Relaxed structures from a DFT study of an O vacancy near the interface of amorphous HfO2 on amorphous InGa3Zn2O8

They can include metastable forms and reference structures, such as a clean host or a free molecule. Learned potentials proposed many of the starting structures, and made any amorphous part.

A periodic cell (Ga30Hf40In10O159Zn20, charge +2), relaxed in HSE06:
259
Lattice="11 0 0 0 11 0 0 0 25.96" pbc="T T T"
O 8.022 1.137 0.014
Ga 0.784 4.854 0.215
O 6.246 8.632 0.256
O 0.506 1.265 0.394
O 4.253 0.031 0.595
O 4.409 5.877 0.645
Ga 1.816 9.317 0.582
Zn 4.611 1.947 0.847
O 3.475 8.503 0.895
O 0.386 8.134 0.952
In 9.691 2.327 1.117
O 10.161 5.86 1.057
O 1.768 5.476 1.696
Zn 7.21 1.056 1.776
O 7.094 5.625 1.816
Zn 6.917 7.653 1.871
In 9.947 9.734 1.88
Ga 4.665 9.75 1.936
O 1.17 10.359 2.008
Ga 1.353 1.288 2.134
O 3.029 2.08 2.062
Ga 0.56 6.777 2.348
O 8.773 8.01 2.289
O 0.432 2.957 2.427
In 3.549 6.663 2.426
O 9.275 0.674 2.475
O 5.795 2.209 2.453
Ga 8.875 5.43 2.525
O 6.382 10.461 2.533
O 8.685 3.538 2.554
Zn 2.606 3.846 2.673
Zn 6.016 4.152 2.845
O 5.198 7.953 2.919
O 1.873 7.866 3.085
O 4.227 4.806 3.396
O 3.65 10.33 3.402
Zn 4.224 1.273 3.533
O 10.577 5.76 3.558
Ga 1.866 9.691 3.709
Ga 0.164 4.036 3.917
O 10.293 9.527 4.005
O 1.219 0.735 4.09
O 8.191 6.044 4.233
Zn 8.222 2.713 4.267
Ga 6.821 10.531 4.293
In 9.003 7.941 4.496
In 10.162 0.545 4.593
O 1.866 4.161 4.558
Ga 5.439 7.819 4.746
O 6.641 3.671 4.829
O 3.413 6.747 4.912
O 7.077 8.819 4.851
O 8.077 0.799 5.027
O 10.105 2.993 5.05
O 3.745 2.127 5.157
Ga 3.441 4.919 5.183
O 1.718 9.267 5.524
O 5.704 0.209 5.604
Ga 7.268 5.229 5.561
O 5.898 6.381 5.744
In 2.014 1.363 5.963
Zn 5.2 2.901 6.104
Ga 2.733 7.893 6.124
O 4.537 8.601 6.306
O 9.778 7.901 6.43
O 10.936 0.345 6.583
Zn 0.108 9.295 6.687
Ga 10.53 3.454 6.836
O 4.145 4.459 6.829
Ga 7.172 0.631 6.851
Ga 4.678 10.337 6.879
O 1.192 2.762 7.236
O 8.065 5.115 7.209
O 10.654 5.221 7.196
O 3.064 0.06 7.325
O 6.446 2.231 7.434
Zn 5.696 7.23 7.426
Ga 9.218 6.586 7.59
O 9.325 2.423 7.748
O 2.041 7.427 7.734
O 8.492 10.651 7.735
O 6.042 10.498 8.107
Ga 9.967 0.696 8.193
O 7.469 7.576 8.2
Zn 0.957 5.879 8.354
O 0.49 9.775 8.646
In 7.767 3.545 8.656
Ga 4.246 4.657 8.751
Ga 7.569 9.344 8.797
O 4.573 6.645 8.879
Ga 2.266 10.358 8.86
Zn 1.797 2.662 9.003
Zn 5.467 1.608 9.1
O 3.816 2.863 9.142
O 10.245 6.866 9.221
Ga 2.894 7.394 9.445
O 6.07 4.617 9.46
O 3.554 9.19 9.492
O 2.42 5.452 9.609
O 1.97 0.787 9.933
O 9.906 0.934 10.049
Ga 10.791 8.691 10.014
O 7.164 2.043 10.064
O 8.997 9.271 10.121
In 6.353 6.607 10.162
O 6.432 8.896 10.342
O 8.869 4.16 10.467
O 4.812 0.626 10.59
O 1.418 7.849 10.605
O 1.128 3.148 10.731
Ga 9.562 5.87 10.694
Ga 4.852 9.832 10.74
Ga 8.301 0.931 11.002
Zn 0.51 0.45 11.12
O 8.141 6.865 11.148
In 3.364 1.967 11.177
Ga 1.864 4.78 11.421
Zn 7.272 3.482 11.574
Ga 7.947 8.819 11.645
O 3.564 3.994 11.682
O 10.995 5.332 11.691
O 5.13 6.666 11.841
O 0.14 9.601 11.844
In 10.301 3.14 12.03
O 7.654 10.683 12.179
O 4.548 9.346 12.432
O 8.382 2.087 12.487
Ga 4.737 5.058 12.521
Ga 1.17 8.036 12.501
O 0.047 1.298 12.814
O 2.131 6.325 12.835
O 2.889 0.962 12.92
O 6.227 4.104 12.98
Zn 5.727 8.008 13.223
O 1.312 3.737 13.313
O 7.619 8.248 13.333
O 10.615 7.416 13.404
Zn 10.431 10.423 13.459
Zn 3.466 10.214 13.662
O 9.732 4.192 13.811
Hf 0.26 5.529 13.868
Hf 7.426 0.797 14.09
Hf 1.617 1.966 14.088
O 2.127 8.623 14.073
O 4.305 5.257 14.36
Zn 8.939 7.502 14.527
O 5.751 2.026 14.723
Hf 3.18 6.926 14.729
O 8.952 10.695 14.704
O 4.926 7.937 14.986
Hf 5.719 4.015 15.055
O 0.538 10.778 15.071
O 8.492 2.137 15.328
O 6.135 10.62 15.296
O 1.658 5.678 15.379
O 3.07 2.481 15.495
O 7.304 5.057 15.604
O 10.067 5.962 15.605
O 3.304 10.596 15.551
O 0.452 2.185 15.747
Hf 9.114 4.107 15.797
Hf 9.961 0.859 16.093
Hf 4.605 1.005 16.116
O 7.955 7.938 16.147
Hf 1.573 9.46 16.175
Hf 6.155 8.859 16.456
O 2.702 7.682 16.623
O 10.99 8.116 16.734
O 10.933 4.119 17.049
Hf 1.823 3.01 17.145
O 5.402 3.947 17.057
Hf 0.655 6.201 17.079
O 10.078 10.396 17.502
O 5.91 1.201 17.646
O 5.471 7.168 17.573
O 8.432 4.279 17.724
Hf 6.819 5.594 17.837
Hf 9.118 8.504 17.751
O 9.52 1.845 17.876
O 3.467 1.891 17.892
O 7.464 9.691 17.939
O 2.14 10.116 17.912
O 2.139 4.839 18.036
O 4.932 9.682 17.986
Hf 3.668 8.061 18.457
O 1.026 1.822 18.571
O 8.219 6.849 18.688
Hf 5.232 2.837 18.828
Hf 10.037 3.655 18.897
O 10.732 5.771 18.923
O 1.635 7.522 19.02
Hf 10.033 0.435 19.247
Hf 6.354 10.927 19.226
Hf 2.61 0.536 19.319
O 6.083 4.723 19.474
O 10.096 8.454 19.578
O 3.804 6.43 19.695
O 6.861 2.08 19.832
Hf 1.738 5.637 19.942
O 4.559 0.952 20.009
O 3.208 9.391 20.127
O 8.328 10.804 20.131
O 0.733 10.794 20.166
O 8.832 4.532 20.282
O 0.677 3.928 20.373
Hf 9.427 6.512 20.439
O 9.825 2.089 20.466
O 4.132 3.469 20.457
Hf 0.939 8.789 20.524
O 6.108 9.775 20.988
O 2.281 1.64 21.156
Hf 4.667 5.344 21.23
Hf 7.539 3.304 21.263
O 0.352 6.825 21.299
O 8.029 7.698 21.351
Hf 0.486 2.331 21.561
O 2.589 5.658 21.792
Hf 8.084 9.636 21.781
Hf 4.324 9.076 21.864
Hf 4.125 2.04 22
O 6.571 4.927 22.026
O 5.253 7.205 22.038
O 10.241 9.52 21.98
O 2.182 8.497 22.229
O 6.136 2.202 22.521
O 9.079 5.719 22.514
O 4.116 10.995 22.512
O 4.154 4.015 22.942
O 8.589 2.852 22.96
Hf 7.199 6.659 22.953
Hf 1.533 6.822 23.107
O 0.366 3.489 23.197
O 0.364 0.948 23.279
O 7.151 8.706 23.528
O 8.61 10.771 23.506
Hf 10.598 10.17 23.786
Hf 9.565 4.391 23.93
O 4.278 8.972 24.008
O 3.065 1.737 24.06
O 0.145 8.216 24.084
Hf 7.006 2.207 24.374
O 3.059 6.466 24.406
O 5.779 6.018 24.501
Hf 3.803 10.878 24.535
O 5.981 0.346 24.591
O 0.216 5.83 24.62
Hf 1.177 2.204 24.699
Hf 4.042 4.57 24.816
O 8.379 6.482 24.811
Hf 7.379 9.994 25.029
O 1.836 10.241 24.974
O 8.004 3.827 25.169
Hf 4.637 7.514 25.337
O 5.381 3.09 25.416
O 2.253 3.856 25.485
Hf 10.02 7.354 25.507
O 10.6 3.494 25.608
O 9.365 9.444 25.684
Zn 7.031 5.31 25.889

A periodic cell (Ga30Hf40In10O159Zn20, charge +1, net moment 1 μB), relaxed in HSE06:
259
Lattice="11 0 0 0 11 0 0 0 25.96" pbc="T T T"
O 5.107 3.501 0.119
O 6.26 8.56 0.23
O 0.465 1.324 0.294
Ga 1.763 9.342 0.614
O 4.296 0.067 0.675
Ga 0.689 4.557 0.663
O 4.405 5.984 0.762
O 8.306 10.728 0.79
O 0.211 8.281 0.921
O 3.438 8.559 0.911
O 10.241 5.871 1
Zn 4.506 1.956 1.092
In 9.456 2.419 1.084
Zn 7.014 0.93 1.533
O 7.148 5.625 1.571
O 1.77 5.654 1.741
Zn 6.883 7.613 1.851
In 9.84 9.84 1.941
Zn 5.556 4.423 1.96
O 1.184 10.393 2.017
Ga 1.043 1.308 2.104
Ga 4.568 9.748 2.055
O 2.866 1.998 2.206
O 0.555 3.334 2.221
Ga 0.464 6.891 2.305
O 8.746 7.939 2.324
O 6.095 2.404 2.356
O 10.122 0.98 2.539
Ga 8.798 5.59 2.541
In 3.43 6.757 2.518
O 8.929 3.725 2.723
O 6.152 10.585 2.684
Zn 2.567 3.823 2.809
O 5.185 7.951 2.921
O 1.734 7.963 3.093
O 4.18 4.831 3.371
O 10.476 5.939 3.571
O 3.551 10.167 3.554
Zn 7.515 2.79 3.69
Zn 3.598 1.067 3.773
Ga 1.695 9.73 3.777
Ga 0.033 4.167 3.869
O 10.118 9.661 4.04
O 1.296 0.702 4.219
O 8.009 6.097 4.22
Ga 6.723 10.578 4.39
In 8.937 7.966 4.513
In 10.143 0.766 4.631
O 1.772 4.333 4.578
O 8.014 0.925 4.849
Ga 5.409 7.826 4.766
O 3.392 6.838 4.884
O 7.013 8.849 4.874
O 10.298 2.958 5.044
O 6.617 3.543 5.158
Ga 3.392 5.001 5.192
O 3.595 2.103 5.317
Ga 7.177 5.194 5.561
O 1.594 9.244 5.587
O 5.787 0.265 5.826
O 5.81 6.37 5.771
In 1.89 1.301 6.164
Zn 5.058 2.924 6.189
Ga 2.721 7.96 6.154
O 4.519 8.646 6.348
O 9.701 7.896 6.447
O 10.828 0.326 6.632
Ga 7.375 1.057 6.678
Zn 0.007 9.292 6.714
Ga 10.436 3.442 6.809
O 4.009 4.51 6.871
Ga 4.735 10.358 7.025
O 7.96 5.179 7.253
O 10.545 5.184 7.267
O 1.013 2.689 7.397
Zn 5.638 7.226 7.448
O 3.041 10.995 7.394
O 9.078 2.357 7.546
O 6.307 2.271 7.555
Ga 9.124 6.612 7.622
O 2.042 7.386 7.742
O 8.292 10.772 7.719
Ga 9.849 0.705 8.192
O 7.397 7.629 8.227
Zn 0.924 5.864 8.313
O 5.803 10.392 8.492
In 7.666 3.591 8.652
O 0.46 9.747 8.665
Ga 4.192 4.647 8.797
Ga 7.444 9.411 8.806
O 4.539 6.635 8.923
Ga 2.227 10.314 8.914
Zn 1.783 2.662 9.079
Zn 5.492 1.453 9.155
O 3.781 2.842 9.172
O 10.201 6.886 9.219
Ga 2.852 7.365 9.471
O 6.015 4.62 9.558
O 2.374 5.422 9.62
O 3.475 9.152 9.6
O 1.976 0.761 9.98
O 9.896 0.991 10.02
Ga 10.733 8.673 10.007
O 7.173 2.045 10.076
O 8.947 9.328 10.085
In 6.331 6.627 10.19
O 8.861 4.154 10.43
O 6.422 8.836 10.447
O 1.351 7.801 10.612
Ga 9.557 5.857 10.68
Ga 4.854 9.832 10.721
O 4.863 0.645 10.762
O 1.105 3.129 10.796
Ga 8.301 0.933 11.001
Zn 0.482 0.444 11.112
In 3.373 1.959 11.2
O 8.152 6.86 11.157
Ga 1.852 4.774 11.433
Zn 7.245 3.474 11.544
Ga 7.955 8.812 11.639
O 3.551 3.984 11.706
O 10.979 5.325 11.696
O 0.103 9.589 11.829
O 5.117 6.651 11.881
In 10.276 3.139 12.022
O 7.691 10.682 12.189
O 4.533 9.327 12.427
O 8.375 2.095 12.486
Ga 4.739 5.036 12.53
Ga 1.163 8.025 12.488
O 0.014 1.285 12.811
O 2.133 6.309 12.825
O 2.863 0.934 12.927
O 6.246 4.104 12.983
Zn 5.734 8.024 13.206
O 1.308 3.734 13.337
O 7.628 8.254 13.336
O 10.624 7.413 13.414
Zn 10.428 10.394 13.452
Zn 3.452 10.198 13.64
O 9.732 4.195 13.797
Hf 0.275 5.522 13.865
Hf 7.445 0.777 14.07
Hf 1.591 1.945 14.063
O 2.131 8.6 14.062
O 4.323 5.226 14.378
Zn 8.952 7.489 14.496
O 5.769 2.009 14.7
Hf 3.21 6.917 14.709
O 8.959 10.66 14.699
Hf 5.759 3.998 15.039
O 4.965 7.907 14.988
O 0.576 10.762 15.044
O 8.511 2.113 15.306
O 6.152 10.593 15.274
O 1.699 5.67 15.362
O 3.076 2.429 15.465
O 3.334 10.544 15.548
O 7.35 5.029 15.615
O 10.108 5.931 15.61
O 0.45 2.173 15.729
Hf 9.17 4.063 15.783
Hf 9.984 0.827 16.067
Hf 4.62 0.971 16.073
O 7.994 7.908 16.125
Hf 1.6 9.447 16.174
Hf 6.195 8.833 16.43
O 2.759 7.671 16.614
O 0.039 8.081 16.718
O 0.002 4.099 17.023
Hf 1.868 2.984 17.104
O 5.435 3.936 17.051
Hf 0.709 6.178 17.061
O 10.148 10.349 17.449
O 5.916 1.151 17.601
O 5.539 7.116 17.57
O 8.508 4.228 17.701
Hf 9.166 8.477 17.713
O 9.565 1.788 17.837
Hf 6.905 5.538 17.794
O 3.503 1.873 17.866
O 7.52 9.677 17.909
O 2.139 10.12 17.914
O 2.203 4.803 18.014
O 4.983 9.621 17.97
Hf 3.759 7.993 18.447
O 1.08 1.807 18.535
O 8.297 6.816 18.639
Hf 5.256 2.782 18.788
Hf 10.144 3.596 18.862
O 10.82 5.75 18.907
O 1.728 7.484 18.992
Hf 10.076 0.357 19.214
Hf 6.396 10.903 19.204
Hf 2.648 0.526 19.306
O 6.273 4.598 19.46
O 10.169 8.473 19.548
O 6.915 2.023 19.722
O 3.871 6.343 19.69
Hf 1.784 5.58 19.918
O 4.59 0.922 19.975
O 3.272 9.374 20.103
O 8.371 10.766 20.118
O 8.947 4.53 20.202
O 0.772 10.775 20.201
O 9.929 2.029 20.341
O 0.745 3.877 20.352
Hf 9.487 6.531 20.405
O 4.254 3.46 20.488
Hf 1.057 8.751 20.466
Hf 7.488 3.449 21.009
O 6.128 9.79 20.98
O 2.338 1.631 21.162
Hf 4.639 5.347 21.314
O 0.431 6.829 21.255
O 8.015 7.703 21.257
Hf 0.495 2.256 21.544
O 2.626 5.568 21.793
Hf 8.096 9.613 21.779
Hf 4.355 9.108 21.905
Hf 4.136 2.051 22.044
O 6.552 4.941 22.019
O 5.234 7.229 22.041
O 10.205 9.447 22.075
O 2.266 8.481 22.174
O 6.226 2.15 22.344
O 9.075 5.761 22.371
O 4.23 0.042 22.611
O 8.774 2.895 22.562
Hf 7.227 6.658 22.919
O 4.207 3.94 23.04
O 0.408 3.47 23.129
Hf 1.583 6.78 23.101
O 0.374 0.928 23.259
O 8.478 0.04 23.481
O 7.194 8.676 23.459
Hf 7.454 1.824 23.799
Hf 9.61 4.392 23.784
Hf 10.771 10.062 23.815
O 3.101 1.769 24.125
O 4.334 9.028 24.067
O 0.54 8.225 24.178
O 0.143 5.807 24.287
O 3.084 6.46 24.431
O 5.792 6.028 24.507
Hf 3.82 10.912 24.642
Hf 1.161 2.244 24.671
O 8.472 6.232 24.711
O 6.228 0.499 24.835
O 7.944 3.477 24.869
Hf 3.928 4.577 24.907
O 1.885 10.311 25.003
O 9.39 9.14 25.067
Hf 7.426 9.858 25.104
Hf 10.15 7.224 25.344
Hf 4.652 7.5 25.376
O 10.498 3.545 25.546
O 2.139 3.883 25.566
Zn 7.087 5.04 25.674

A periodic cell (Ga30Hf40In10O159Zn20, charge +1, net moment 1 μB), relaxed in HSE06:
259
Lattice="11 0 0 0 11 0 0 0 25.96" pbc="T T T"
O 6.294 8.516 0.193
O 1.014 1.267 0.279
O 4.313 0.016 0.463
Ga 0.778 4.51 0.646
Ga 1.761 9.238 0.632
O 4.513 5.792 0.738
Zn 4.513 1.975 0.901
O 0.377 8.063 0.912
O 3.466 8.493 0.883
O 10.283 5.742 1.021
In 9.38 2.56 1.154
O 8.046 10.374 1.194
Zn 6.995 0.968 1.393
O 7.182 5.788 1.722
O 1.876 5.581 1.758
Zn 7.011 7.807 1.88
In 9.899 9.823 1.895
Ga 4.535 9.784 1.981
O 1.113 10.31 1.978
Ga 1.153 1.311 2.121
O 6.113 2.644 2.082
Zn 5.656 4.585 2.086
O 3.052 1.997 2.201
O 0.645 3.302 2.247
Ga 0.559 6.8 2.332
O 10.168 1.006 2.389
O 8.913 7.823 2.354
In 3.494 6.765 2.488
Ga 8.888 5.677 2.611
O 5.806 0.023 2.792
Zn 2.693 3.783 2.85
O 8.907 3.792 2.764
O 5.219 8.05 2.864
O 1.787 7.926 3.113
O 4.243 4.915 3.421
O 3.474 10.148 3.456
Zn 7.444 2.841 3.618
O 10.593 5.899 3.618
Zn 3.962 1.02 3.679
Ga 1.665 9.72 3.745
Ga 0.16 4.155 3.888
O 10.154 9.708 4.019
O 1.275 0.744 4.114
O 8.15 6.127 4.328
Ga 6.738 10.691 4.325
In 10.151 0.821 4.534
In 8.986 8.03 4.537
O 1.887 4.3 4.615
Ga 5.413 7.915 4.728
O 7.041 8.938 4.657
O 8.027 1.022 4.78
O 3.446 6.916 4.895
O 10.363 2.965 5.03
O 6.57 3.615 5.09
O 3.699 2.015 5.25
Ga 3.457 5.089 5.211
Ga 7.194 5.229 5.569
O 1.607 9.304 5.57
O 5.869 6.47 5.73
O 5.871 0.281 5.845
In 1.929 1.333 6.047
Ga 2.747 8.039 6.148
Zn 5.063 2.94 6.184
O 4.554 8.726 6.322
O 9.724 7.943 6.466
O 10.835 0.369 6.566
Ga 7.441 1.115 6.666
Zn 0.016 9.356 6.691
Ga 10.472 3.443 6.8
O 4.067 4.548 6.867
Ga 4.759 10.432 7.027
O 1.064 2.689 7.35
O 7.947 5.209 7.271
O 10.547 5.188 7.272
O 3.05 0.045 7.365
Zn 5.642 7.269 7.429
O 6.34 2.316 7.535
O 9.093 2.369 7.525
Ga 9.124 6.641 7.616
O 2.048 7.437 7.72
O 8.322 10.794 7.692
Ga 9.895 0.704 8.171
O 7.405 7.676 8.198
Zn 0.924 5.91 8.297
O 5.817 10.443 8.502
In 7.683 3.62 8.665
O 0.445 9.82 8.651
Ga 4.206 4.682 8.799
Ga 7.451 9.45 8.793
O 4.544 6.679 8.902
Ga 2.229 10.37 8.886
Zn 5.51 1.499 9.146
Zn 1.789 2.682 9.054
O 3.791 2.875 9.155
O 10.203 6.919 9.208
Ga 2.852 7.41 9.454
O 6.014 4.654 9.56
O 2.377 5.47 9.604
O 3.473 9.198 9.571
O 1.979 0.797 9.979
O 9.909 1.019 10.005
Ga 10.728 8.72 9.992
O 7.182 2.076 10.077
O 8.939 9.368 10.075
In 6.325 6.66 10.182
O 8.853 4.184 10.436
O 6.412 8.861 10.431
O 1.346 7.848 10.593
O 4.867 0.685 10.749
Ga 9.553 5.886 10.67
Ga 4.852 9.872 10.704
O 1.103 3.172 10.771
Ga 8.312 0.953 10.988
Zn 0.49 0.475 11.119
O 8.151 6.897 11.138
In 3.379 1.998 11.185
Ga 1.845 4.819 11.42
Zn 7.259 3.49 11.577
Ga 7.939 8.843 11.628
O 3.541 4.022 11.688
O 10.965 5.352 11.691
O 0.084 9.617 11.817
O 5.121 6.664 11.879
In 10.292 3.151 12.026
O 7.678 10.711 12.176
O 4.511 9.357 12.405
O 8.4 2.103 12.48
Ga 4.749 5.047 12.524
Ga 1.142 8.051 12.478
O 0.055 1.304 12.835
O 2.103 6.338 12.807
O 2.888 0.988 12.929
O 6.213 4.071 13.008
Zn 5.708 8.054 13.199
O 1.298 3.776 13.331
O 7.603 8.281 13.32
O 10.6 7.444 13.412
Zn 10.404 10.421 13.446
Zn 3.444 10.226 13.635
O 9.71 4.201 13.796
Hf 0.231 5.549 13.861
O 2.119 8.617 14.047
Hf 7.428 0.79 14.073
Hf 1.642 2.013 14.069
O 4.276 5.234 14.358
Zn 8.933 7.551 14.493
O 5.762 2 14.732
Hf 3.177 6.92 14.692
O 8.918 10.666 14.7
O 4.926 7.919 14.972
Hf 5.658 3.979 15.076
O 0.469 10.659 15.078
O 8.522 2.116 15.308
O 1.646 5.69 15.346
O 6.127 10.59 15.285
O 3.119 2.506 15.484
O 3.271 10.595 15.531
O 7.254 5.017 15.627
O 10.055 5.938 15.61
O 0.524 2.067 15.755
Hf 9.085 4.097 15.772
Hf 9.963 0.807 16.081
Hf 4.615 0.952 16.104
O 7.964 7.911 16.119
Hf 1.571 9.409 16.156
Hf 6.158 8.816 16.436
O 2.728 7.648 16.599
O 0.002 8.065 16.733
O 10.939 4.049 16.995
Hf 1.842 2.944 17.14
O 5.387 3.905 17.093
Hf 0.657 6.152 17.061
O 10.048 10.338 17.489
O 5.912 1.137 17.64
O 5.493 7.11 17.561
O 8.437 4.219 17.707
Hf 9.12 8.443 17.734
Hf 6.82 5.521 17.843
O 3.471 1.812 17.876
O 9.528 1.782 17.862
O 7.457 9.621 17.942
O 2.127 10.05 17.906
O 2.148 4.783 17.994
O 4.926 9.629 17.951
Hf 3.687 7.999 18.44
O 1.031 1.758 18.567
O 8.226 6.782 18.663
Hf 5.229 2.752 18.833
Hf 10.066 3.588 18.859
O 10.749 5.7 18.894
O 1.666 7.45 18.996
Hf 10.034 0.363 19.233
Hf 6.369 10.863 19.23
Hf 2.619 0.457 19.302
O 6.152 4.609 19.519
O 10.128 8.371 19.536
O 3.835 6.345 19.662
O 6.87 1.996 19.809
Hf 1.756 5.558 19.91
O 4.56 0.883 20.007
O 3.244 9.343 20.109
O 8.341 10.733 20.125
O 8.867 4.478 20.24
O 0.735 10.729 20.158
O 0.707 3.839 20.316
O 9.813 2.027 20.435
O 4.126 3.41 20.449
Hf 9.45 6.469 20.418
Hf 0.965 8.714 20.503
O 6.114 9.734 20.99
O 2.288 1.546 21.135
Hf 7.526 3.313 21.169
Hf 4.666 5.281 21.227
O 0.395 6.744 21.255
O 8.021 7.656 21.298
Hf 0.477 2.234 21.512
O 2.619 5.557 21.753
Hf 8.104 9.585 21.804
Hf 4.348 9.027 21.876
O 10.264 9.394 21.918
Hf 4.086 1.977 22.006
O 5.246 7.159 22.02
O 6.549 4.865 22.063
O 2.245 8.418 22.185
O 9.07 5.687 22.438
O 6.097 2.123 22.457
O 4.176 10.943 22.605
O 8.514 2.903 22.911
Hf 7.218 6.643 22.917
O 4.144 3.957 22.952
O 0.302 3.452 23.074
Hf 1.566 6.711 23.085
O 0.406 0.885 23.247
O 7.164 8.649 23.517
O 8.696 10.679 23.494
Hf 10.684 10.049 23.72
Hf 9.623 4.388 23.882
O 3.066 1.694 23.993
O 0.296 8.098 23.965
O 4.319 8.961 24.054
Hf 6.886 2.421 24.254
O 0.225 5.703 24.439
O 3.104 6.45 24.42
O 5.807 5.997 24.499
Hf 1.191 2.249 24.633
Hf 3.533 10.777 24.552
O 8.482 6.439 24.732
Hf 3.988 4.579 24.809
O 1.736 10.033 24.927
O 6.796 0.704 25.199
O 8.046 3.798 25.212
Hf 7.636 9.845 25.152
O 5.277 3.091 25.387
Hf 10.211 7.2 25.4
Hf 4.694 7.496 25.359
O 9.584 9.255 25.421
O 2.243 3.865 25.525
O 10.59 3.378 25.592
Zn 7.182 5.424 25.821
